Relaxed structures: I4/mcm Ta2Si(112) on Pm-3m Pd3Sn(111)

2 cells of Ta2Si(112) on 3 of Pd3Sn(111), with [3-1-1] along [1-21]; the film is strained by −2.6% and −2.7% in the plane and +1.9% along its normal. The learned potential PET-MAD placed the film on the substrate, for up to three pairs of terminations. DFT then relaxed up to 6 Å on each side of the interface, with the rest of the substrate held and the rest of the film rigid, and the same atoms of each slab alone.

The interface (45 Pd, 24 Si, 15 Sn and 48 Ta atoms), relaxed in r2SCAN+rVV10:
132
Lattice="0 9.781 0 -8.4706 -4.8905 0 0 0 38.4" pbc="T T F"
Sn -2.827 -1.629 7.638
Sn -5.65 3.262 7.638
Sn -0.003 3.262 7.638
Pd -7.058 -4.076 7.729
Pd -5.646 -1.626 7.728
Pd -7.049 0.813 7.736
Pd -4.235 0.815 7.729
Pd -1.402 0.813 7.736
Pd -8.469 3.265 7.728
Pd -2.822 3.265 7.728
Pd -4.226 5.703 7.736
Pd -1.411 5.705 7.729
Pd -7.071 -2.441 9.978
Pd -4.234 -2.439 9.983
Sn -5.644 -0.001 9.96
Pd -2.824 -0.005 9.983
Pd -4.247 2.45 9.978
Pd -7.057 2.452 9.983
Pd -1.41 2.452 9.983
Sn -8.467 4.889 9.96
Pd -5.648 4.886 9.983
Sn -2.82 4.889 9.96
Pd -0.001 4.886 9.983
Pd -1.423 7.34 9.978
Sn -5.647 -3.26 12.265
Pd -7.059 -0.815 12.265
Pd -4.235 -0.815 12.265
Pd -1.412 -0.815 12.265
Pd -5.647 1.63 12.265
Sn -2.824 1.63 12.265
Pd 0 1.63 12.265
Pd -7.059 4.075 12.265
Pd -4.235 4.075 12.265
Pd -1.412 4.075 12.265
Pd -2.824 6.521 12.265
Sn 0 6.521 12.265
Pd -7.156 -3.988 14.541
Sn -8.366 -1.555 14.46
Pd -1.482 0.775 14.494
Sn -5.686 3.135 14.466
Pd -2.982 3.266 14.534
Pd -4.202 5.814 14.457
Sn -2.793 8.136 14.648
Pd -0.009 8.131 14.628
Pd -5.648 -1.628 14.694
Pd -7.08 0.819 14.677
Pd -4.254 0.788 14.719
Pd -1.401 5.667 14.654
Pd -5.595 4.807 16.443
Pd -1.32 2.559 16.472
Sn -8.442 4.85 16.839
Sn -2.869 4.816 16.821
Sn -5.639 -0.086 16.927
Pd -2.68 -0.013 17
Pd -4.211 7.252 17.04
Pd -8.439 -0.019 17.145
Pd -7.013 2.457 17.052
Pd -1.391 7.253 17.122
Pd -7.048 -2.678 17.325
Pd -4.083 2.379 17.364
Ta -1.176 1.981 18.899
Ta -5.393 4.431 18.902
Si -5.414 -2.788 19.202
Si -3.409 0.796 19.222
Si -7.622 3.25 19.267
Si -1.18 4.524 19.252
Ta -2.94 6.39 19.429
Ta -1.619 8.778 19.414
Ta -7.184 -0.932 19.484
Ta -5.861 1.452 19.463
Ta -7.567 -4.067 20.132
Ta -3.317 3.298 20.15
Ta -4.353 -1.028 20.813
Ta -0.117 6.308 20.789
Si -6.493 -2.22 21.606
Ta -1.928 0.871 21.598
Si -4.398 1.435 21.599
Ta -6.164 3.326 21.625
Ta -0.539 3.26 21.619
Si -2.255 5.134 21.607
Ta -4.764 5.709 21.597
Si -0.172 8.764 21.593
Ta -6.569 0.257 22.326
Ta -2.331 7.597 22.326
Ta -7.561 -4.062 23.092
Ta -3.326 3.273 23.096
Ta -5.093 -2.188 23.831
Si -7.583 -1.604 23.819
Si -1.241 -0.366 23.823
Ta -3.722 0.21 23.826
Si -5.476 2.076 23.827
Ta -7.957 2.656 23.823
Ta -0.853 5.144 23.829
Si -3.349 5.733 23.814
Ta -1.284 2.119 24.57
Ta -5.519 4.565 24.57
Ta -6.523 0.213 25.326
Ta -2.288 7.549 25.326
Ta -6.927 -2.876 26.03
Si -2.307 0.236 26.039
Ta -4.037 2.132 26.031
Si -6.542 2.681 26.039
Si -0.185 3.911 26.049
Ta -2.692 4.46 26.03
Ta -8.272 4.577 26.031
Si -4.42 6.356 26.049
Ta -4.472 -0.953 26.734
Ta -0.237 6.383 26.734
Ta -1.148 2.015 27.516
Ta -5.383 4.46 27.516
Si -5.494 -2.832 28.207
Si -3.359 0.871 28.212
Si -7.594 3.316 28.212
Si -1.259 4.504 28.207
Ta -7.209 -0.969 28.251
Ta -5.832 1.42 28.252
Ta -2.974 6.367 28.251
Ta -1.597 8.756 28.252
Ta -7.597 -4.039 29.089
Ta -3.361 3.297 29.089
Ta -4.375 -1.014 29.672
Ta -0.14 6.321 29.672
Ta -1.817 0.816 30.28
Ta -0.446 3.208 30.281
Ta -6.052 3.262 30.28
Ta -4.682 5.653 30.281
Si -6.476 -2.293 30.707
Si -4.309 1.442 30.698
Si -2.241 5.043 30.707
Si -0.074 8.778 30.698
Ta -6.541 0.242 30.867
Ta -2.305 7.578 30.867

The strained slab of I4/mcm Ta2Si(112) alone (24 Si and 48 Ta atoms), relaxed in r2SCAN+rVV10:
72
Lattice="0 9.781 0 -8.4706 -4.8905 0 0 0 25.6" pbc="T T F"
Ta -1.098 1.98 6.887
Ta -5.333 4.425 6.886
Si -5.405 -2.83 7.007
Si -3.322 0.78 7.01
Si -7.557 3.225 7.01
Si -1.171 4.506 7.007
Ta -7.197 -0.971 7.387
Ta -5.828 1.401 7.39
Ta -2.961 6.366 7.388
Ta -1.592 8.738 7.389
Ta -7.496 -4.107 7.994
Ta -3.261 3.229 7.994
Ta -4.315 -1.053 8.599
Ta -0.08 6.282 8.599
Si -6.441 -2.237 9.476
Ta -1.882 0.819 9.459
Si -4.354 1.381 9.475
Ta -0.483 3.239 9.454
Ta -6.117 3.265 9.459
Si -2.206 5.098 9.476
Ta -4.718 5.684 9.454
Si -0.119 8.717 9.475
Ta -6.539 0.231 10.193
Ta -2.303 7.567 10.193
Ta -7.509 -4.104 10.947
Ta -3.273 3.232 10.947
Ta -5.041 -2.228 11.693
Si -7.537 -1.645 11.674
Si -1.188 -0.409 11.684
Ta -3.671 0.166 11.688
Si -5.424 2.037 11.684
Ta -7.906 2.611 11.688
Ta -0.806 5.107 11.693
Si -3.302 5.691 11.674
Ta -1.231 2.076 12.426
Ta -5.466 4.522 12.426
Ta -6.47 0.17 13.182
Ta -2.235 7.506 13.182
Ta -6.874 -2.919 13.886
Si -2.254 0.193 13.896
Ta -3.984 2.089 13.887
Si -6.489 2.639 13.896
Si -0.131 3.868 13.905
Ta -2.639 4.417 13.886
Ta -8.219 4.534 13.887
Si -4.367 6.313 13.905
Ta -4.419 -0.995 14.591
Ta -0.184 6.34 14.591
Ta -1.095 1.972 15.372
Ta -5.33 4.417 15.372
Si -5.441 -2.875 16.064
Ta -7.156 -1.012 16.108
Si -3.305 0.828 16.068
Ta -5.779 1.378 16.109
Si -7.541 3.274 16.068
Si -1.206 4.461 16.064
Ta -2.92 6.324 16.108
Ta -1.544 8.713 16.109
Ta -7.544 -4.082 16.945
Ta -3.308 3.254 16.945
Ta -4.322 -1.057 17.529
Ta -0.086 6.279 17.529
Ta -1.763 0.774 18.136
Ta -5.999 3.219 18.136
Ta -0.393 3.165 18.138
Ta -4.628 5.61 18.138
Si -6.423 -2.336 18.564
Si -4.256 1.4 18.555
Si -2.188 5 18.564
Si -0.021 8.736 18.555
Ta -6.488 0.199 18.724
Ta -2.252 7.535 18.724

The interface (45 Pd, 24 Si, 15 Sn and 48 Ta atoms), relaxed in r2SCAN+rVV10:
132
Lattice="0 9.781 0 -8.4706 -4.8905 0 0 0 38.4" pbc="T T F"
Sn -2.827 -1.629 7.394
Sn -5.65 3.262 7.394
Sn -0.003 3.262 7.394
Pd -7.058 -4.076 7.484
Pd -5.646 -1.626 7.484
Pd -7.049 0.813 7.491
Pd -4.235 0.815 7.484
Pd -1.402 0.813 7.491
Pd -8.469 3.265 7.484
Pd -2.822 3.265 7.484
Pd -4.226 5.703 7.491
Pd -1.411 5.705 7.484
Pd -7.071 -2.441 9.734
Pd -4.234 -2.439 9.738
Sn -5.644 -0.001 9.716
Pd -2.824 -0.005 9.739
Pd -4.247 2.45 9.734
Pd -7.057 2.452 9.738
Pd -1.41 2.452 9.738
Sn -8.467 4.889 9.716
Pd -5.648 4.886 9.739
Sn -2.82 4.889 9.716
Pd -0.001 4.886 9.739
Pd -1.423 7.34 9.734
Sn -5.647 -3.26 12.02
Pd -7.059 -0.815 12.02
Pd -4.235 -0.815 12.02
Pd -1.412 -0.815 12.02
Pd -5.647 1.63 12.02
Sn -2.824 1.63 12.02
Pd 0 1.63 12.02
Pd -7.059 4.075 12.02
Pd -4.235 4.075 12.02
Pd -1.412 4.075 12.02
Pd -2.824 6.521 12.02
Sn 0 6.521 12.02
Pd -5.642 -1.65 14.337
Pd -7.08 0.829 14.331
Pd -4.213 0.824 14.336
Pd -1.403 0.862 14.299
Pd -8.454 3.273 14.311
Pd -2.802 3.253 14.342
Pd -7.04 5.693 14.342
Pd -4.271 5.675 14.298
Pd -1.414 5.688 14.31
Sn -2.771 8.122 14.304
Sn -8.443 -1.66 14.352
Sn -5.607 3.253 14.352
Sn -8.448 -4.765 16.509
Sn -5.618 -0.013 16.467
Sn -2.917 4.814 16.509
Pd -2.729 -0.017 16.617
Pd -6.991 2.545 16.613
Pd -0.05 4.786 16.611
Pd -4.171 7.264 16.614
Pd -1.318 7.285 16.668
Pd -6.968 -2.571 16.829
Pd -4.077 2.435 16.829
Pd -1.086 2.262 18.227
Pd -5.32 4.71 18.226
Si -5.342 -2.694 18.714
Si -3.153 1.092 18.717
Si -7.375 3.527 18.76
Si -1.091 4.636 18.757
Ta -7.044 -0.761 18.929
Ta -5.679 1.6 18.929
Ta -2.791 6.579 18.92
Ta -1.438 8.919 18.92
Ta -7.57 -3.787 19.585
Ta -3.323 3.57 19.585
Ta -4.211 -0.824 20.179
Ta -8.447 1.623 20.17
Si -6.322 -2.045 21.024
Si -4.205 1.617 21.022
Si -8.452 4.048 21.044
Si -2.08 5.307 21.046
Ta -4.574 5.881 21.047
Ta -1.723 1.031 21.052
Ta -0.348 3.442 21.073
Ta -5.969 3.48 21.078
Ta -6.404 0.445 21.744
Ta -2.177 7.786 21.761
Ta -7.387 -3.879 22.523
Ta -3.155 3.452 22.523
Ta -4.926 -2.012 23.228
Si -7.409 -1.421 23.246
Ta -3.541 0.389 23.219
Ta -7.78 2.831 23.236
Ta -0.69 5.329 23.245
Si -3.178 5.91 23.243
Si -1.055 -0.193 23.256
Si -5.293 2.246 23.259
Ta -1.1 2.29 23.988
Ta -5.335 4.736 23.988
Ta -6.339 0.384 24.743
Ta -2.104 7.72 24.743
Ta -6.76 -2.655 25.474
Si -2.129 0.409 25.464
Ta -3.868 2.276 25.475
Si -6.365 2.854 25.464
Si -0.024 4.105 25.486
Ta -8.104 4.721 25.475
Ta -2.524 4.68 25.474
Si -4.259 6.55 25.486
Ta -4.301 -0.765 26.165
Ta -0.065 6.571 26.165
Ta -0.988 2.205 26.972
Ta -5.223 4.65 26.972
Si -5.312 -2.677 27.677
Ta -7.031 -0.793 27.675
Si -3.149 1.052 27.679
Ta -5.643 1.597 27.677
Si -7.385 3.497 27.679
Si -1.077 4.659 27.677
Ta -2.796 6.543 27.675
Ta -1.407 8.933 27.677
Ta -7.462 -3.838 28.444
Ta -3.227 3.498 28.444
Ta -4.187 -0.838 29.042
Ta -8.422 1.607 29.042
Ta -1.688 1.018 29.88
Ta -0.313 3.412 29.881
Ta -5.923 3.464 29.88
Ta -4.548 5.858 29.881
Si -6.251 -1.977 30.014
Si -4.226 1.514 30.022
Si -8.461 3.959 30.022
Si -2.016 5.359 30.014
Ta -6.497 0.499 30.352
Ta -2.261 7.835 30.352
Ta -7.408 -3.867 31.114
Ta -3.172 3.469 31.114

The strained slab of I4/mcm Ta2Si(112) alone (24 Si and 48 Ta atoms), relaxed in r2SCAN+rVV10:
72
Lattice="0 9.781 0 -8.4706 -4.8905 0 0 0 25.6" pbc="T T F"
Si -5.334 -2.723 6.555
Si -3.115 1.108 6.557
Si -7.35 3.553 6.557
Si -1.098 4.613 6.555
Ta -7.024 -0.74 6.853
Ta -5.677 1.584 6.851
Ta -2.788 6.595 6.853
Ta -1.441 8.92 6.851
Ta -7.511 -3.802 7.536
Ta -3.276 3.533 7.536
Ta -4.192 -0.827 7.981
Ta -8.427 1.618 7.981
Si -6.261 -2.042 8.912
Ta -1.687 1.009 8.884
Si -4.177 1.571 8.912
Ta -0.296 3.418 8.877
Ta -5.922 3.455 8.884
Si -8.412 4.016 8.912
Si -2.026 5.294 8.912
Ta -4.531 5.863 8.877
Ta -6.405 0.449 9.615
Ta -2.169 7.784 9.615
Ta -7.34 -3.905 10.378
Ta -3.104 3.431 10.378
Ta -4.893 -2.024 11.101
Si -7.383 -1.44 11.098
Si -1.023 -0.206 11.111
Ta -3.51 0.373 11.093
Si -5.258 2.239 11.111
Ta -7.746 2.818 11.093
Ta -0.658 5.312 11.101
Si -3.148 5.895 11.098
Ta -1.063 2.273 11.841
Ta -5.298 4.718 11.841
Ta -6.302 0.367 12.597
Ta -2.067 7.703 12.597
Ta -6.723 -2.673 13.328
Si -8.458 -0.803 13.34
Si -2.093 0.392 13.318
Ta -3.832 2.259 13.329
Si -6.328 2.837 13.318
Ta -8.067 4.704 13.329
Ta -2.488 4.663 13.328
Si -4.223 6.533 13.34
Ta -4.264 -0.782 14.019
Ta -0.029 6.553 14.019
Ta -0.951 2.188 14.826
Ta -5.186 4.633 14.826
Si -5.275 -2.694 15.53
Ta -6.995 -0.81 15.529
Si -3.113 1.035 15.533
Ta -5.606 1.58 15.53
Si -7.348 3.48 15.533
Si -1.04 4.641 15.53
Ta -2.759 6.526 15.529
Ta -1.371 8.916 15.53
Ta -7.425 -3.855 16.298
Ta -3.19 3.481 16.298
Ta -4.15 -0.856 16.895
Ta -8.385 1.59 16.895
Ta -1.651 1.001 17.734
Ta -5.887 3.446 17.734
Ta -0.276 3.395 17.735
Ta -4.511 5.84 17.735
Si -6.214 -1.994 17.868
Si -4.189 1.497 17.876
Si -8.425 3.942 17.876
Si -1.979 5.342 17.868
Ta -6.46 0.482 18.205
Ta -2.225 7.817 18.205
Ta -7.371 -3.884 18.968
Ta -3.136 3.452 18.968

The interface (45 Pd, 24 Si, 15 Sn and 48 Ta atoms), relaxed in r2SCAN+rVV10:
132
Lattice="0 9.781 0 -8.4706 -4.8905 0 0 0 38.4" pbc="T T F"
Sn -2.827 -1.629 7.592
Sn -5.65 3.262 7.592
Sn -0.003 3.262 7.592
Pd -7.058 -4.076 7.683
Pd -5.646 -1.626 7.683
Pd -7.049 0.813 7.69
Pd -4.235 0.815 7.683
Pd -1.402 0.813 7.69
Pd -8.469 3.265 7.683
Pd -2.822 3.265 7.683
Pd -4.226 5.703 7.69
Pd -1.411 5.705 7.683
Pd -7.071 -2.441 9.932
Pd -4.234 -2.439 9.937
Sn -5.644 -0.001 9.914
Pd -2.824 -0.005 9.938
Pd -4.247 2.45 9.932
Pd -7.057 2.452 9.937
Pd -1.41 2.452 9.937
Sn -8.467 4.889 9.914
Pd -5.648 4.886 9.938
Sn -2.82 4.889 9.914
Pd -0.001 4.886 9.938
Pd -1.423 7.34 9.932
Sn -5.647 -3.26 12.219
Pd -7.059 -0.815 12.219
Pd -4.235 -0.815 12.219
Pd -1.412 -0.815 12.219
Pd -5.647 1.63 12.219
Sn -2.824 1.63 12.219
Pd 0 1.63 12.219
Pd -7.059 4.075 12.219
Pd -4.235 4.075 12.219
Pd -1.412 4.075 12.219
Pd -2.824 6.521 12.219
Sn 0 6.521 12.219
Pd -1.526 0.792 14.429
Sn -5.701 3.235 14.393
Sn -0.014 3.264 14.421
Pd -1.393 5.739 14.446
Pd -5.588 -1.681 14.469
Pd -7.064 0.827 14.501
Pd -2.745 3.241 14.528
Pd -6.963 5.716 14.467
Sn -2.8 8.124 14.503
Pd -8.432 3.335 14.794
Pd -4.166 5.608 14.765
Pd -4.261 0.763 15.035
Sn -0.049 0.749 16.524
Pd -4.393 3.082 16.626
Sn -6.071 -0.424 16.73
Pd -0.189 4.71 16.727
Pd -1.469 7.021 16.807
Pd -4.244 -2.305 16.92
Pd -6.857 2.106 17.001
Pd -2.392 -0.254 17.052
Pd -1.866 2.505 17.227
Pd -6.058 5.047 17.187
Sn -3.069 5.088 17.55
Pd -7.391 -2.331 17.999
Ta -4.195 1.106 18.261
Ta -8.438 3.491 18.381
Ta -0.845 4.003 19.216
Ta -5.072 6.481 19.201
Ta -6.997 1.013 19.646
Ta -5.571 3.426 19.627
Si -7.289 5.356 19.649
Ta -2.752 -1.429 19.65
Si -5.226 -0.817 19.693
Ta -1.313 0.997 19.657
Si -3.073 2.878 19.678
Si -1.015 6.483 19.671
Ta -3.092 5.297 20.553
Ta -7.312 -2.025 20.658
Ta -4.036 0.963 21.213
Ta -8.272 3.409 21.21
Si -8.392 -3.928 21.946
Si -6.211 -0.151 21.947
Si -4.16 3.414 21.929
Si -1.984 7.163 21.938
Ta -4.497 -2.048 21.984
Ta -1.671 2.862 21.971
Ta -5.899 5.305 21.964
Ta -0.262 5.284 21.995
Ta -2.047 -0.189 22.694
Ta -6.282 2.261 22.695
Ta -3.04 5.261 23.433
Ta -7.27 -2.071 23.455
Ta -4.811 -0.182 24.201
Si -7.307 0.396 24.19
Si -0.967 1.647 24.212
Ta -3.467 2.223 24.2
Si -5.202 4.092 24.212
Ta -7.702 4.668 24.2
Ta -0.576 7.154 24.201
Si -3.072 7.732 24.19
Ta -0.989 4.115 24.936
Ta -5.224 6.56 24.936
Ta -1.993 -0.236 25.692
Ta -6.229 2.209 25.692
Ta -7.981 -3.215 26.404
Si -4.124 -1.422 26.408
Ta -6.628 -0.873 26.404
Si -8.359 1.024 26.408
Si -2.018 2.227 26.398
Ta -3.746 4.121 26.404
Si -6.253 4.673 26.398
Ta -2.392 6.462 26.404
Ta -4.179 1.045 27.125
Ta -8.415 3.49 27.125
Ta -0.85 4.01 27.855
Ta -5.085 6.455 27.855
Ta -2.692 -1.411 28.602
Si -5.205 -0.844 28.579
Ta -6.928 1.034 28.602
Ta -1.311 0.98 28.602
Si -3.057 2.875 28.579
Ta -5.546 3.425 28.602
Si -7.292 5.321 28.579
Si -0.969 6.492 28.579
Ta -7.288 -2.053 29.448
Ta -3.052 5.283 29.448
Ta -3.938 0.903 29.988
Ta -8.173 3.348 29.988
Ta -4.425 -2.174 30.625
Ta -1.512 2.864 30.626
Ta -0.19 5.161 30.625
Ta -5.747 5.309 30.626
Si -8.31 -4.008 30.898
Si -6.108 -0.189 30.899
Si -4.075 3.327 30.898
Si -1.873 7.147 30.899

The strained slab of I4/mcm Ta2Si(112) alone (24 Si and 48 Ta atoms), relaxed in r2SCAN+rVV10:
72
Lattice="0 9.781 0 -8.4706 -4.8905 0 0 0 25.6" pbc="T T F"
Ta -4.054 0.942 6.598
Ta -8.289 3.387 6.598
Ta -0.724 3.908 7.358
Ta -4.96 6.353 7.358
Si -5.211 -0.95 7.646
Si -0.975 6.386 7.646
Si -2.997 2.889 7.65
Si -7.232 5.334 7.65
Ta -2.68 -1.454 7.807
Ta -1.296 0.948 7.807
Ta -6.915 0.991 7.807
Ta -5.531 3.393 7.807
Ta -7.241 -2.11 8.628
Ta -3.006 5.226 8.628
Ta -3.987 0.901 9.269
Ta -8.223 3.346 9.269
Si -8.338 -3.975 10.016
Ta -4.451 -2.114 10.046
Si -6.171 -0.231 10.021
Si -4.102 3.36 10.016
Ta -0.216 5.221 10.046
Si -1.936 7.105 10.021
Ta -1.61 2.813 10.056
Ta -5.845 5.259 10.056
Ta -1.998 -0.244 10.779
Ta -6.233 2.201 10.78
Ta -7.214 -2.134 11.506
Ta -2.978 5.201 11.506
Ta -4.751 -0.249 12.272
Si -7.247 0.329 12.26
Si -0.907 1.58 12.283
Ta -3.407 2.156 12.271
Si -5.142 4.025 12.283
Ta -7.642 4.601 12.271
Ta -0.516 7.087 12.272
Si -3.012 7.665 12.26
Ta -0.929 4.048 13.006
Ta -5.165 6.493 13.006
Ta -1.934 -0.303 13.762
Ta -6.169 2.142 13.762
Ta -7.921 -3.282 14.475
Si -4.064 -1.489 14.479
Ta -6.568 -0.941 14.475
Si -8.3 0.956 14.479
Si -1.958 2.16 14.469
Ta -3.686 4.053 14.475
Si -6.193 4.606 14.469
Ta -2.333 6.395 14.475
Ta -4.12 0.978 15.196
Ta -8.355 3.423 15.196
Ta -0.79 3.943 15.925
Ta -5.026 6.388 15.925
Si -5.145 -0.911 16.65
Si -0.91 6.425 16.65
Ta -2.633 -1.478 16.672
Ta -1.251 0.912 16.672
Ta -6.868 0.967 16.672
Si -2.997 2.808 16.65
Ta -5.487 3.358 16.672
Si -7.232 5.253 16.65
Ta -7.228 -2.12 17.518
Ta -2.993 5.216 17.518
Ta -3.878 0.836 18.059
Ta -8.114 3.281 18.059
Ta -4.365 -2.241 18.696
Ta -1.452 2.797 18.696
Ta -0.13 5.094 18.696
Ta -5.688 5.242 18.696
Si -8.251 -4.075 18.969
Si -6.048 -0.256 18.969
Si -4.015 3.26 18.969
Si -1.813 7.08 18.969
